Relaxed surfaces of In4As3Se (I-42m)

Miller indices refer to the conventional cell with roughly a = 6.3 Å, c = 12.6 Å. A slab's termination, or an adsorbate's site, needn't be the most stable one. Unless it was free, the lattice is the bulk crystal's, which may come from another functional.

A (110) slab (9 As, 12 In and 3 Se atoms), relaxed in r2SCAN+rVV10 with the first 8 atoms held:
24
Lattice="7.5692 0 0 -2.5222 7.1366 0 0 0 25.3261" pbc="T T F"
In 3.817 2.654 11.54
As 3.785 0 11.6
As -1.261 3.568 11.6
In -1.229 6.222 11.66
As 0 0 13.786
In -0.066 2.65 13.786
Se 2.524 3.568 13.786
In 2.527 6.316 13.786
As -1.146 3.476 7.061
As 1.388 7.059 7.061
In -1.163 6.176 7.264
In 4.167 2.406 7.764
In -0.063 2.79 9.331
In 2.395 6.266 9.331
Se 7.548 0.015 9.536
As 2.487 3.594 9.463
As 3.763 0.012 15.936
As 6.29 3.585 15.936
In -1.254 6.24 15.93
In 3.79 2.673 16.129
In 0.198 2.67 17.979
In 2.595 6.06 17.979
Se -2.471 7.101 18.1
As 2.702 3.442 18.373
